Relaxed structures from a DFT study of an adlayer of CHC on Mo/Si-terminated tetragonal MoSi2(110)

They can include metastable forms and reference structures, such as a clean host or a free molecule. Learned potentials proposed many of the starting structures, and made any amorphous part.

A slab (C18H9Mo28Si56), relaxed in rev-vdW-DF2 with the first 42 atoms held:
111
Lattice="12.0174 0 0 -6.0044 10.4182 0 0 0 25" pbc="T T F"
Si 10.746 0.245 6
Mo 8.155 0.744 6
Si 5.564 1.243 6
Si 3.021 1.733 6
Mo 0.43 2.232 6
Si 9.857 2.732 6
Si 7.314 3.222 6
Mo 4.723 3.721 6
Si 2.132 4.22 6
Si -0.411 4.71 6
Mo -3.002 5.209 6
Si 6.424 5.708 6
Si 3.881 6.198 6
Mo 1.29 6.697 6
Si -1.301 7.197 6
Si -3.844 7.686 6
Mo 5.583 8.186 6
Si 2.992 8.685 6
Si 0.449 9.175 6
Mo -2.142 9.674 6
Si -4.733 10.173 6
Mo 0 0 8.274
Si 9.426 0.499 8.274
Si 6.884 0.989 8.274
Mo 4.293 1.488 8.274
Si 1.702 1.988 8.274
Si -0.841 2.477 8.274
Mo 8.585 2.977 8.274
Si 5.994 3.476 8.274
Si 3.451 3.966 8.274
Mo 0.86 4.465 8.274
Si -1.731 4.964 8.274
Si 7.744 5.454 8.274
Mo 5.153 5.953 8.274
Si 2.562 6.452 8.274
Si 0.019 6.942 8.274
Mo -2.572 7.441 8.274
Si 6.854 7.941 8.274
Si 4.312 8.431 8.274
Mo 1.721 8.93 8.274
Si -0.871 9.429 8.274
Si -3.413 9.919 8.274
Si 10.801 0.257 10.463
Mo 8.153 0.754 10.496
Si 5.528 1.228 10.472
Si 3.002 1.737 10.516
Mo 0.434 2.227 10.483
Si 2.147 4.213 10.55
Si -0.42 4.706 10.537
Mo 1.282 6.699 10.54
Mo 5.579 8.194 10.523
Mo -2.138 9.668 10.507
Si -4.705 10.153 10.531
Si 9.872 2.738 10.592
Si 7.317 3.262 10.557
Mo 4.731 3.722 10.556
Mo 9.011 5.207 10.558
Si 6.421 5.715 10.601
Si 3.892 6.21 10.559
Si -1.272 7.217 10.631
Si -3.856 7.671 10.621
Si 2.968 8.651 10.574
Si 0.433 9.162 10.603
Si 9.598 0.579 12.551
Si 6.762 1.002 12.582
Mo 4.262 1.456 12.72
Si 1.698 2.026 12.659
Mo 0.82 4.414 12.727
Si -1.677 5.021 12.72
Si 2.591 6.177 12.686
Si 4.329 8.659 12.684
Si -3.438 9.808 12.687
Mo 0.058 0.031 12.766
Mo 8.588 2.847 12.818
Si 6.021 3.376 12.841
Mo 5.163 5.937 12.813
Mo 1.791 9.125 12.834
Mo -2.545 7.462 12.851
Si 7.734 5.578 13.015
Si 3.325 3.789 13.117
Si -0.824 2.568 13.247
Si -0.874 9.387 13.211
Si 0.089 6.922 13.274
Si 6.786 7.984 13.37
C 8.129 0.864 13.992
C 2.653 7.382 14.102
C 4.199 7.544 14.166
C 5.553 4.442 14.301
C 8.204 4.51 14.44
C 4.76 0.17 14.544
C 4.202 4.67 14.498
C -0.455 1.367 14.57
C 1.347 7.635 14.588
C 5.487 7.32 14.699
C 2.401 10.215 14.699
C 0.773 4.537 14.834
C 11.855 0.167 14.941
C 4.441 1.371 14.894
C 8.861 3.546 14.956
C -2.596 7.494 14.957
H 3.719 5.226 15.308
H 5.737 6.799 15.633
H 1.053 8.042 15.562
H 2.959 9.922 15.587
H 4.355 2.017 15.763
H 9.312 3.123 15.844
H 5.925 9.962 15.828
C 0.71 4.607 16.061
C -2.643 7.521 16.186
H 0.65 4.668 17.13
H -2.666 7.531 17.258

A slab (C18H9Mo28Si56), relaxed in rev-vdW-DF2 with the first 42 atoms held:
111
Lattice="12.0174 0 0 -6.0044 10.4182 0 0 0 25" pbc="T T F"
Si 10.746 0.245 6
Mo 8.155 0.744 6
Si 5.564 1.243 6
Si 3.021 1.733 6
Mo 0.43 2.232 6
Si 9.857 2.732 6
Si 7.314 3.222 6
Mo 4.723 3.721 6
Si 2.132 4.22 6
Si -0.411 4.71 6
Mo -3.002 5.209 6
Si 6.424 5.708 6
Si 3.881 6.198 6
Mo 1.29 6.697 6
Si -1.301 7.197 6
Si -3.844 7.686 6
Mo 5.583 8.186 6
Si 2.992 8.685 6
Si 0.449 9.175 6
Mo -2.142 9.674 6
Si -4.733 10.173 6
Mo 0 0 8.274
Si 9.426 0.499 8.274
Si 6.884 0.989 8.274
Mo 4.293 1.488 8.274
Si 1.702 1.988 8.274
Si -0.841 2.477 8.274
Mo 8.585 2.977 8.274
Si 5.994 3.476 8.274
Si 3.451 3.966 8.274
Mo 0.86 4.465 8.274
Si -1.731 4.964 8.274
Si 7.744 5.454 8.274
Mo 5.153 5.953 8.274
Si 2.562 6.452 8.274
Si 0.019 6.942 8.274
Mo -2.572 7.441 8.274
Si 6.854 7.941 8.274
Si 4.312 8.431 8.274
Mo 1.721 8.93 8.274
Si -0.871 9.429 8.274
Si -3.413 9.919 8.274
Si 10.764 0.24 10.497
Mo 8.159 0.759 10.526
Si 5.522 1.263 10.513
Mo 0.427 2.23 10.522
Mo 4.715 3.727 10.548
Mo 9.008 5.194 10.546
Si 3.871 6.204 10.535
Mo 1.295 6.698 10.546
Si -1.292 7.187 10.523
Mo 5.575 8.188 10.477
Si 2.996 8.673 10.541
Si 0.464 9.182 10.544
Si 3.007 1.747 10.583
Si 9.838 2.744 10.552
Si 7.307 3.241 10.559
Si 2.139 4.209 10.551
Si -0.443 4.71 10.56
Si 6.432 5.717 10.552
Si -3.873 7.691 10.573
Mo -2.139 9.694 10.57
Si -4.723 10.167 10.559
Si 6.777 0.967 12.637
Si 9.559 0.404 12.722
Si -0.885 2.523 12.693
Mo 0.833 4.452 12.708
Mo 5.167 5.992 12.702
Mo -2.54 7.456 12.701
Si 4.368 8.426 12.698
Mo 5.99 10.391 12.724
Mo 4.293 1.512 12.822
Si 7.719 5.639 12.836
Si 0.019 6.96 12.778
Mo 1.714 9.01 12.778
Mo 8.522 2.801 12.92
Si 6.001 3.565 12.861
Si 2.684 6.431 12.908
Si -0.767 9.372 12.871
Si -3.459 9.86 12.85
Si 1.658 2.096 13.033
Si 3.345 4.084 12.977
Si -1.573 5.162 13.151
Si 6.915 8.009 13.247
C 8.406 1.282 14.19
C 8.19 4.446 14.197
C 1.812 7.211 14.314
C -1.562 10.127 14.34
C 0.707 1.354 14.428
C 4.172 3.261 14.412
C 2.471 10.368 14.431
C 3.251 0.298 14.451
C 9.511 4.224 14.491
C 5.231 2.525 14.617
C 6.157 7.057 14.613
C 0.798 7.969 14.598
C 0.806 4.478 14.816
C -2.502 7.383 14.8
C -0.048 0.43 14.909
C 5.386 6.106 14.972
H 2.669 0.687 15.287
H -2.019 3.714 15.327
H 0.015 8.148 15.336
H 2.895 9.899 15.329
H 5.955 2.252 15.381
H 11.576 0.041 15.842
H 4.979 5.553 15.81
C 0.778 4.477 16.046
C -2.436 7.377 16.03
H 0.762 4.488 17.118
H -2.411 7.357 17.101

A slab (C22H11Mo28Si56), relaxed in rev-vdW-DF2 with the first 42 atoms held:
117
Lattice="12.0174 0 0 -6.0044 10.4182 0 0 0 25" pbc="T T F"
Si 10.746 0.245 6
Mo 8.155 0.744 6
Si 5.564 1.243 6
Si 3.021 1.733 6
Mo 0.43 2.232 6
Si 9.857 2.732 6
Si 7.314 3.222 6
Mo 4.723 3.721 6
Si 2.132 4.22 6
Si -0.411 4.71 6
Mo -3.002 5.209 6
Si 6.424 5.708 6
Si 3.881 6.198 6
Mo 1.29 6.697 6
Si -1.301 7.197 6
Si -3.844 7.686 6
Mo 5.583 8.186 6
Si 2.992 8.685 6
Si 0.449 9.175 6
Mo -2.142 9.674 6
Si -4.733 10.173 6
Mo 0 0 8.274
Si 9.426 0.499 8.274
Si 6.884 0.989 8.274
Mo 4.293 1.488 8.274
Si 1.702 1.988 8.274
Si -0.841 2.477 8.274
Mo 8.585 2.977 8.274
Si 5.994 3.476 8.274
Si 3.451 3.966 8.274
Mo 0.86 4.465 8.274
Si -1.731 4.964 8.274
Si 7.744 5.454 8.274
Mo 5.153 5.953 8.274
Si 2.562 6.452 8.274
Si 0.019 6.942 8.274
Mo -2.572 7.441 8.274
Si 6.854 7.941 8.274
Si 4.312 8.431 8.274
Mo 1.721 8.93 8.274
Si -0.871 9.429 8.274
Si -3.413 9.919 8.274
Si 5.578 1.258 10.531
Si 2.995 1.743 10.537
Mo 0.445 2.208 10.522
Si 9.878 2.759 10.547
Mo 4.721 3.736 10.501
Si -0.391 4.68 10.509
Mo -2.991 5.198 10.515
Si 6.394 5.721 10.508
Si 3.851 6.179 10.53
Mo 1.296 6.692 10.494
Si -1.297 7.186 10.544
Mo 5.546 8.189 10.512
Si 3.009 8.69 10.517
Si 10.782 0.243 10.569
Mo 8.157 0.757 10.576
Si 7.284 3.24 10.559
Si 2.147 4.199 10.564
Si -3.861 7.714 10.646
Si 0.437 9.162 10.555
Mo -2.116 9.669 10.567
Si -4.739 10.133 10.609
Si 7.619 5.679 12.624
Si 9.577 0.895 12.652
Mo 4.306 1.535 12.669
Mo 0.838 4.502 12.74
Si -1.602 4.926 12.709
Si 0.052 6.971 12.738
Si 4.393 8.182 12.746
Si 6.819 0.853 12.845
Mo 8.554 3.145 12.798
Si 2.499 6.418 12.762
Mo -2.543 7.329 12.773
Mo 1.762 8.864 12.758
Si -3.375 10.1 12.773
Si 1.732 2.096 12.948
Si 5.933 3.502 12.889
Mo 5.096 5.837 12.861
Si 3.369 3.915 12.975
Si -0.77 9.467 12.996
Mo 6.001 10.335 12.961
Si -0.858 2.567 13.501
C 3.55 9.714 13.682
Si -4.705 8.306 13.95
C 8.967 4.593 14.105
C 6.892 2.696 14.207
C -3.042 8.937 14.259
C 7.7 1.624 14.358
C -2.418 5.745 14.408
C -1.678 8.677 14.413
C 4.661 9.38 14.41
C 1.251 1.265 14.494
C 4.17 4.915 14.548
C 5.994 6.52 14.515
C 4.329 1.409 14.756
C 0.763 4.843 14.814
C 1.572 8.59 14.844
C 0.75 0.345 15.189
H 8.163 1.19 15.246
C -1.304 2.491 15.295
H -1.759 5.907 15.273
H -1.193 8.189 15.265
C 6.637 7.181 15.409
H 4.743 8.857 15.367
C 3.685 4.408 15.566
C 4.404 1.321 15.982
C 0.663 5.106 16.013
C 1.548 8.472 16.068
H -5.49 10.315 16.14
H 3.222 3.944 16.412
H 6.955 7.206 16.444
C 10.349 2.357 16.451
H 4.478 1.222 17.047
H 0.599 5.294 17.066
H 1.492 8.365 17.133
H 10.034 2.266 17.471

A slab (C22H11Mo28Si56), relaxed in rev-vdW-DF2 with the first 42 atoms held:
117
Lattice="12.0174 0 0 -6.0044 10.4182 0 0 0 25" pbc="T T F"
Si 10.746 0.245 6
Mo 8.155 0.744 6
Si 5.564 1.243 6
Si 3.021 1.733 6
Mo 0.43 2.232 6
Si 9.857 2.732 6
Si 7.314 3.222 6
Mo 4.723 3.721 6
Si 2.132 4.22 6
Si -0.411 4.71 6
Mo -3.002 5.209 6
Si 6.424 5.708 6
Si 3.881 6.198 6
Mo 1.29 6.697 6
Si -1.301 7.197 6
Si -3.844 7.686 6
Mo 5.583 8.186 6
Si 2.992 8.685 6
Si 0.449 9.175 6
Mo -2.142 9.674 6
Si -4.733 10.173 6
Mo 0 0 8.274
Si 9.426 0.499 8.274
Si 6.884 0.989 8.274
Mo 4.293 1.488 8.274
Si 1.702 1.988 8.274
Si -0.841 2.477 8.274
Mo 8.585 2.977 8.274
Si 5.994 3.476 8.274
Si 3.451 3.966 8.274
Mo 0.86 4.465 8.274
Si -1.731 4.964 8.274
Si 7.744 5.454 8.274
Mo 5.153 5.953 8.274
Si 2.562 6.452 8.274
Si 0.019 6.942 8.274
Mo -2.572 7.441 8.274
Si 6.854 7.941 8.274
Si 4.312 8.431 8.274
Mo 1.721 8.93 8.274
Si -0.871 9.429 8.274
Si -3.413 9.919 8.274
Si 10.786 0.26 10.541
Si 5.577 1.259 10.525
Mo 0.46 2.203 10.501
Si 7.291 3.237 10.534
Mo 4.758 3.72 10.457
Si -0.401 4.676 10.521
Mo 8.995 5.204 10.519
Si 6.409 5.742 10.494
Si 3.826 6.161 10.516
Mo 1.283 6.692 10.511
Mo 5.563 8.208 10.479
Si 2.999 8.665 10.529
Mo 8.16 0.713 10.555
Si 3.032 1.778 10.591
Si 9.881 2.768 10.586
Si 2.156 4.193 10.605
Si -1.301 7.173 10.571
Si -3.853 7.73 10.633
Si 0.437 9.114 10.578
Mo -2.107 9.698 10.59
Si -4.712 10.154 10.588
Si 9.593 0.885 12.623
Si 4.343 8.237 12.628
Si 6.831 0.669 12.687
Si 5.862 3.711 12.707
Mo 0.756 4.46 12.722
Si -1.701 4.93 12.7
Mo 5.083 5.947 12.734
Si 7.563 5.872 12.704
Mo 4.393 1.566 12.799
Mo 8.438 3.027 12.807
Si 2.536 6.338 12.771
Mo -2.551 7.364 12.757
Si -3.39 10.161 12.795
Mo -0.024 0.043 12.941
Si 1.768 2.179 12.92
Mo 1.781 8.808 12.856
Si 0.047 6.911 12.951
Si -0.802 9.385 13.025
Si -0.838 2.559 13.596
Si 3.394 4.052 13.562
C 6.401 2.275 13.699
C 3.788 9.716 13.703
C 8.753 4.494 14.043
Si -4.842 8.48 14.119
C 7.492 1.648 14.255
C -2.91 5.775 14.328
C -3.116 8.989 14.259
C -1.763 8.666 14.444
C 1.005 1.016 14.501
C 5.619 6.653 14.488
C 0.424 5.432 14.577
C 4.765 9.987 14.612
C 4.392 1.148 14.854
C 1.617 8.765 14.943
H 7.72 1.167 15.208
H -2.775 6.173 15.343
H -1.322 8.179 15.318
C -1.35 2.574 15.375
C 3.345 4.221 15.389
C 6.295 7.373 15.366
C 1.539 1.549 15.483
C 0.165 6.021 15.634
H 4.805 10.013 15.702
C 4.569 0.96 16.056
C 1.605 8.877 16.167
H 2.021 2.082 16.28
C 10.323 2.611 16.544
H 6.349 7.353 16.455
C 3.347 4.429 16.59
H 0.044 6.513 16.578
H 4.684 0.801 17.109
H 1.587 8.955 17.236
H 10.012 2.651 17.569
H 3.356 4.626 17.642

A slab (C22H11Mo28Si56), relaxed in rev-vdW-DF2 with the first 42 atoms held:
117
Lattice="12.0174 0 0 -6.0044 10.4182 0 0 0 25" pbc="T T F"
Si 10.746 0.245 6
Mo 8.155 0.744 6
Si 5.564 1.243 6
Si 3.021 1.733 6
Mo 0.43 2.232 6
Si 9.857 2.732 6
Si 7.314 3.222 6
Mo 4.723 3.721 6
Si 2.132 4.22 6
Si -0.411 4.71 6
Mo -3.002 5.209 6
Si 6.424 5.708 6
Si 3.881 6.198 6
Mo 1.29 6.697 6
Si -1.301 7.197 6
Si -3.844 7.686 6
Mo 5.583 8.186 6
Si 2.992 8.685 6
Si 0.449 9.175 6
Mo -2.142 9.674 6
Si -4.733 10.173 6
Mo 0 0 8.274
Si 9.426 0.499 8.274
Si 6.884 0.989 8.274
Mo 4.293 1.488 8.274
Si 1.702 1.988 8.274
Si -0.841 2.477 8.274
Mo 8.585 2.977 8.274
Si 5.994 3.476 8.274
Si 3.451 3.966 8.274
Mo 0.86 4.465 8.274
Si -1.731 4.964 8.274
Si 7.744 5.454 8.274
Mo 5.153 5.953 8.274
Si 2.562 6.452 8.274
Si 0.019 6.942 8.274
Mo -2.572 7.441 8.274
Si 6.854 7.941 8.274
Si 4.312 8.431 8.274
Mo 1.721 8.93 8.274
Si -0.871 9.429 8.274
Si -3.413 9.919 8.274
Mo 8.174 0.747 10.533
Si 5.578 1.268 10.503
Si 3.002 1.741 10.541
Mo 0.449 2.201 10.51
Si 9.88 2.743 10.545
Mo 4.713 3.746 10.495
Si 2.153 4.197 10.542
Si -0.373 4.693 10.473
Mo 9.006 5.201 10.503
Si 6.374 5.721 10.504
Si 3.846 6.183 10.529
Mo 1.287 6.715 10.507
Mo 5.543 8.197 10.53
Si 3.004 8.696 10.519
Si 10.777 0.256 10.598
Si 7.288 3.254 10.611
Si -1.293 7.198 10.6
Si 0.427 9.162 10.553
Mo -2.125 9.663 10.568
Si -4.741 10.137 10.612
Si -3.863 7.705 10.685
Si -1.604 4.788 12.558
Si 7.573 5.597 12.611
Si 9.526 0.902 12.702
Si 6.85 1.042 12.659
Mo 4.34 1.551 12.671
Mo 0.833 4.489 12.679
Si 2.504 6.458 12.751
Si 4.401 8.201 12.774
Mo 1.73 8.924 12.784
Si -3.369 10.146 12.774
Mo 8.531 3.118 12.852
Si 3.393 3.916 12.91
Mo 5.093 5.841 12.871
Si 0.051 6.939 12.906
Mo -2.53 7.202 12.895
Si 1.727 2.132 12.973
Si -0.733 9.568 13.025
Mo 6.005 10.363 12.983
Si 5.949 3.434 13.18
Si -0.834 2.572 13.565
C 3.46 9.713 13.727
C 9.012 5.143 13.924
Si -4.712 8.346 13.991
C -3.039 8.964 14.233
C -1.678 8.718 14.396
C 4.62 9.417 14.402
C 1.3 1.233 14.497
C 4.091 4.948 14.535
C 5.972 6.548 14.511
C 0.609 5.381 14.587
C 6.972 3.101 14.658
C 4.348 1.406 14.769
C -2.617 6.068 14.78
C 1.479 8.998 14.883
C 0.797 0.271 15.148
C 8.037 2.598 15.102
H -1.187 8.307 15.283
C -0.99 2.7 15.399
C 6.612 7.218 15.412
H 4.731 8.899 15.36
C 3.519 4.46 15.517
C 0.413 5.965 15.662
H -2.408 6.224 15.835
H 8.655 2.185 15.884
C 4.38 1.32 15.997
C 1.422 9.141 16.103
H -5.448 10.281 16.119
H 2.981 4.013 16.33
H 6.844 7.229 16.471
C -1.038 2.851 16.608
H 0.347 6.467 16.607
H 4.426 1.236 17.064
H 1.328 9.278 17.162
H -1.074 2.986 17.671

A slab (C22H11Mo28Si56), relaxed in rev-vdW-DF2 with the first 42 atoms held:
117
Lattice="12.0174 0 0 -6.0044 10.4182 0 0 0 25" pbc="T T F"
Si 10.746 0.245 6
Mo 8.155 0.744 6
Si 5.564 1.243 6
Si 3.021 1.733 6
Mo 0.43 2.232 6
Si 9.857 2.732 6
Si 7.314 3.222 6
Mo 4.723 3.721 6
Si 2.132 4.22 6
Si -0.411 4.71 6
Mo -3.002 5.209 6
Si 6.424 5.708 6
Si 3.881 6.198 6
Mo 1.29 6.697 6
Si -1.301 7.197 6
Si -3.844 7.686 6
Mo 5.583 8.186 6
Si 2.992 8.685 6
Si 0.449 9.175 6
Mo -2.142 9.674 6
Si -4.733 10.173 6
Mo 0 0 8.274
Si 9.426 0.499 8.274
Si 6.884 0.989 8.274
Mo 4.293 1.488 8.274
Si 1.702 1.988 8.274
Si -0.841 2.477 8.274
Mo 8.585 2.977 8.274
Si 5.994 3.476 8.274
Si 3.451 3.966 8.274
Mo 0.86 4.465 8.274
Si -1.731 4.964 8.274
Si 7.744 5.454 8.274
Mo 5.153 5.953 8.274
Si 2.562 6.452 8.274
Si 0.019 6.942 8.274
Mo -2.572 7.441 8.274
Si 6.854 7.941 8.274
Si 4.312 8.431 8.274
Mo 1.721 8.93 8.274
Si -0.871 9.429 8.274
Si -3.413 9.919 8.274
Si 5.575 1.264 10.535
Si 2.988 1.73 10.53
Mo 0.442 2.212 10.512
Si 9.875 2.756 10.547
Mo 4.719 3.751 10.509
Si 2.136 4.212 10.544
Si -0.394 4.681 10.507
Mo -2.987 5.195 10.504
Si 6.394 5.728 10.495
Mo 1.286 6.693 10.492
Si -1.291 7.182 10.53
Mo 5.551 8.188 10.512
Si 2.995 8.682 10.505
Si 10.773 0.25 10.569
Mo 8.151 0.752 10.582
Si 7.276 3.241 10.577
Si 3.839 6.181 10.584
Si -3.859 7.714 10.629
Si 0.436 9.157 10.571
Mo -2.12 9.667 10.565
Si -4.742 10.139 10.607
Si 7.623 5.639 12.582
Si 9.548 0.885 12.669
Mo 4.295 1.54 12.67
Mo 0.836 4.477 12.74
Si -1.596 4.921 12.703
Si 0.054 6.963 12.728
Mo -2.547 7.324 12.746
Si 4.318 8.192 12.658
Si 6.798 0.853 12.839
Mo 8.545 3.153 12.798
Si 3.408 3.944 12.764
Mo 1.759 8.859 12.777
Si -3.392 10.113 12.765
Mo 5.074 5.86 12.93
Mo 5.981 10.342 12.93
Si 1.745 2.105 12.954
Si 5.84 3.532 13.021
Si 2.459 6.398 13.025
Si -0.801 9.456 13.018
Si -0.875 2.56 13.487
C 3.596 9.71 13.702
Si 7.244 8.249 13.76
C 8.968 4.604 14.101
C 6.9 2.661 14.202
C -3.134 8.907 14.221
C 7.729 1.606 14.343
C -2.395 5.749 14.384
C -1.763 8.669 14.409
C 4.706 9.365 14.416
C 1.237 1.245 14.474
C 3.712 6.082 14.578
C 6.478 6.825 14.607
C 4.272 1.525 14.772
C 0.756 4.638 14.829
C 1.424 8.815 14.864
C 6.12 5.684 15.018
C 0.751 0.33 15.18
H 8.171 1.146 15.228
H -1.734 5.913 15.246
C -1.347 2.435 15.275
H -1.301 8.175 15.27
H 4.79 8.769 15.33
C 3.144 6.258 15.661
H 6.038 4.922 15.781
C 4.292 1.546 16.003
C 0.625 4.723 16.05
C 1.271 8.893 16.081
H -5.449 10.253 16.116
C 10.274 2.22 16.409
H 2.628 6.413 16.585
H 4.289 1.542 17.074
H 0.515 4.72 17.116
H 1.096 8.966 17.136
H 9.938 2.06 17.414

A slab (C24H12Mo28Si56), relaxed in rev-vdW-DF2 with the first 42 atoms held:
120
Lattice="12.0174 0 0 -6.0044 10.4182 0 0 0 25" pbc="T T F"
Si 10.746 0.245 6
Mo 8.155 0.744 6
Si 5.564 1.243 6
Si 3.021 1.733 6
Mo 0.43 2.232 6
Si 9.857 2.732 6
Si 7.314 3.222 6
Mo 4.723 3.721 6
Si 2.132 4.22 6
Si -0.411 4.71 6
Mo -3.002 5.209 6
Si 6.424 5.708 6
Si 3.881 6.198 6
Mo 1.29 6.697 6
Si -1.301 7.197 6
Si -3.844 7.686 6
Mo 5.583 8.186 6
Si 2.992 8.685 6
Si 0.449 9.175 6
Mo -2.142 9.674 6
Si -4.733 10.173 6
Mo 0 0 8.274
Si 9.426 0.499 8.274
Si 6.884 0.989 8.274
Mo 4.293 1.488 8.274
Si 1.702 1.988 8.274
Si -0.841 2.477 8.274
Mo 8.585 2.977 8.274
Si 5.994 3.476 8.274
Si 3.451 3.966 8.274
Mo 0.86 4.465 8.274
Si -1.731 4.964 8.274
Si 7.744 5.454 8.274
Mo 5.153 5.953 8.274
Si 2.562 6.452 8.274
Si 0.019 6.942 8.274
Mo -2.572 7.441 8.274
Si 6.854 7.941 8.274
Si 4.312 8.431 8.274
Mo 1.721 8.93 8.274
Si -0.871 9.429 8.274
Si -3.413 9.919 8.274
Mo 8.141 0.747 10.523
Mo 0.423 2.223 10.487
Si 9.851 2.713 10.532
Si -0.396 4.713 10.536
Mo -2.972 5.21 10.468
Si 6.469 5.663 10.534
Si 3.85 6.203 10.512
Mo 1.292 6.669 10.523
Si -3.806 7.689 10.479
Mo 5.574 8.194 10.533
Si 2.971 8.682 10.54
Si -4.769 10.148 10.495
Si 10.699 0.224 10.575
Si 5.577 1.266 10.592
Si 3.036 1.786 10.591
Si 7.329 3.21 10.62
Mo 4.746 3.73 10.558
Si 2.119 4.175 10.552
Si -1.258 7.204 10.557
Si 0.426 9.195 10.556
Mo -2.153 9.646 10.557
Si 6.929 7.61 12.539
Si 2.394 0.161 12.559
Si -0.831 2.23 12.597
Si -1.841 5.132 12.618
Si 3.452 4.17 12.705
Mo 5.16 6.014 12.709
Mo 1.68 8.88 12.712
Mo 4.355 1.451 12.824
Mo 8.695 2.99 12.823
Si 4.186 8.368 12.817
Si 6.139 3.635 12.938
Mo 0.817 4.479 12.885
Si 2.543 6.49 12.886
Mo -2.566 7.444 12.877
Si -0.867 9.405 12.917
Mo 6.016 10.356 12.893
Si 6.865 0.88 12.961
Si 0.001 6.964 12.974
Si 9.416 0.461 13.091
Si 7.717 5.457 13.636
C -4.344 8.977 13.592
C -1.42 3.653 13.788
Si 2.126 2.578 14.11
C 3.813 3.17 14.255
C 5.18 2.916 14.399
C 4.517 0.196 14.524
C 0.583 0.855 14.543
C 7.644 1.638 14.457
C 1.766 5.481 14.503
C 5.198 6.839 14.474
C -3.53 8.428 14.503
C 4.715 9.025 14.501
C -0.406 3.998 14.601
C -1.406 7.008 14.58
C 4.369 10.371 14.656
C 1.7 8.968 14.822
C 8.299 2.528 15.068
H 5.603 2.43 15.277
C 5.18 7.929 15.299
C 1.247 1.524 15.435
C 7.615 5.493 15.479
C 2.317 5.929 15.517
H 10.446 0.512 15.595
C -0.784 6.819 15.632
H -3.37 8.498 15.576
C -1.242 10.065 15.606
H -0.277 4.027 15.683
H 8.644 3.023 15.962
C 1.762 9.037 16.049
H 2.825 6.373 16.35
H 5.442 7.952 16.362
H 1.354 1.577 16.515
H -0.186 6.702 16.512
H -0.981 9.56 16.513
C 7.655 5.495 16.7
H 1.835 9.139 17.114
H 7.656 5.508 17.771

A slab (C24H12Mo28Si56), relaxed in rev-vdW-DF2 with the first 42 atoms held:
120
Lattice="12.0174 0 0 -6.0044 10.4182 0 0 0 25" pbc="T T F"
Si 10.746 0.245 6
Mo 8.155 0.744 6
Si 5.564 1.243 6
Si 3.021 1.733 6
Mo 0.43 2.232 6
Si 9.857 2.732 6
Si 7.314 3.222 6
Mo 4.723 3.721 6
Si 2.132 4.22 6
Si -0.411 4.71 6
Mo -3.002 5.209 6
Si 6.424 5.708 6
Si 3.881 6.198 6
Mo 1.29 6.697 6
Si -1.301 7.197 6
Si -3.844 7.686 6
Mo 5.583 8.186 6
Si 2.992 8.685 6
Si 0.449 9.175 6
Mo -2.142 9.674 6
Si -4.733 10.173 6
Mo 0 0 8.274
Si 9.426 0.499 8.274
Si 6.884 0.989 8.274
Mo 4.293 1.488 8.274
Si 1.702 1.988 8.274
Si -0.841 2.477 8.274
Mo 8.585 2.977 8.274
Si 5.994 3.476 8.274
Si 3.451 3.966 8.274
Mo 0.86 4.465 8.274
Si -1.731 4.964 8.274
Si 7.744 5.454 8.274
Mo 5.153 5.953 8.274
Si 2.562 6.452 8.274
Si 0.019 6.942 8.274
Mo -2.572 7.441 8.274
Si 6.854 7.941 8.274
Si 4.312 8.431 8.274
Mo 1.721 8.93 8.274
Si -0.871 9.429 8.274
Si -3.413 9.919 8.274
Si 10.712 0.226 10.532
Mo 8.152 0.739 10.542
Mo 0.419 2.223 10.482
Si 9.86 2.728 10.528
Si -0.396 4.715 10.533
Mo -2.974 5.216 10.459
Si 3.862 6.204 10.538
Mo 1.296 6.669 10.53
Si -1.26 7.203 10.547
Si -3.818 7.689 10.489
Mo 5.575 8.201 10.535
Mo -2.154 9.652 10.55
Si -4.765 10.141 10.499
Si 5.575 1.266 10.591
Si 3.035 1.79 10.585
Si 7.324 3.222 10.615
Mo 4.746 3.727 10.56
Si 2.121 4.183 10.555
Si 6.471 5.66 10.562
Si 2.978 8.666 10.561
Si 0.427 9.185 10.556
Si 2.381 0.208 12.555
Si -0.767 2.268 12.631
Si -1.844 5.142 12.609
Si 6.897 7.618 12.581
Si 3.447 4.158 12.709
Mo 5.151 5.988 12.713
Mo 1.665 8.869 12.727
Si 9.38 0.555 12.816
Mo 4.357 1.447 12.822
Mo 8.699 3.003 12.804
Mo 0.794 4.459 12.867
Si 2.554 6.494 12.934
Mo -2.564 7.454 12.857
Si 4.252 8.284 12.912
Si -0.875 9.4 12.902
Mo 6.008 10.351 12.87
Si 6.834 0.863 12.977
Si 6.146 3.649 12.968
Si 0.002 6.959 12.954
Si 7.723 5.476 13.643
C -4.3 8.996 13.564
C -1.479 3.657 13.809
Si 2.11 2.589 14.114
C 3.808 3.148 14.258
C 4.087 10.158 14.288
C 7.656 1.625 14.432
C 5.176 2.893 14.402
C 4.517 0.193 14.523
C 0.606 0.839 14.522
C 1.722 5.493 14.488
C -1.385 7.014 14.548
C -3.482 8.458 14.481
C 4.893 9.1 14.472
C -0.45 3.99 14.601
C 5.056 6.071 14.806
C 1.697 8.939 14.82
C 8.368 2.454 15.057
H 5.6 2.416 15.285
H 5.368 8.656 15.349
C 1.263 1.48 15.434
C 7.909 5.463 15.476
C 2.14 5.867 15.591
C -0.799 6.85 15.624
H -3.32 8.533 15.552
C -1.226 10.075 15.608
H -0.307 4.026 15.682
H 8.768 2.915 15.945
C 5.052 6.187 16.032
C 1.832 9.022 16.043
H 1.488 1.431 16.496
H 2.533 6.219 16.521
H -0.245 6.735 16.532
H -0.948 9.587 16.52
C 8.282 5.438 16.638
H 5.113 6.209 17.101
H 1.971 9.145 17.099
H 8.548 5.427 17.676
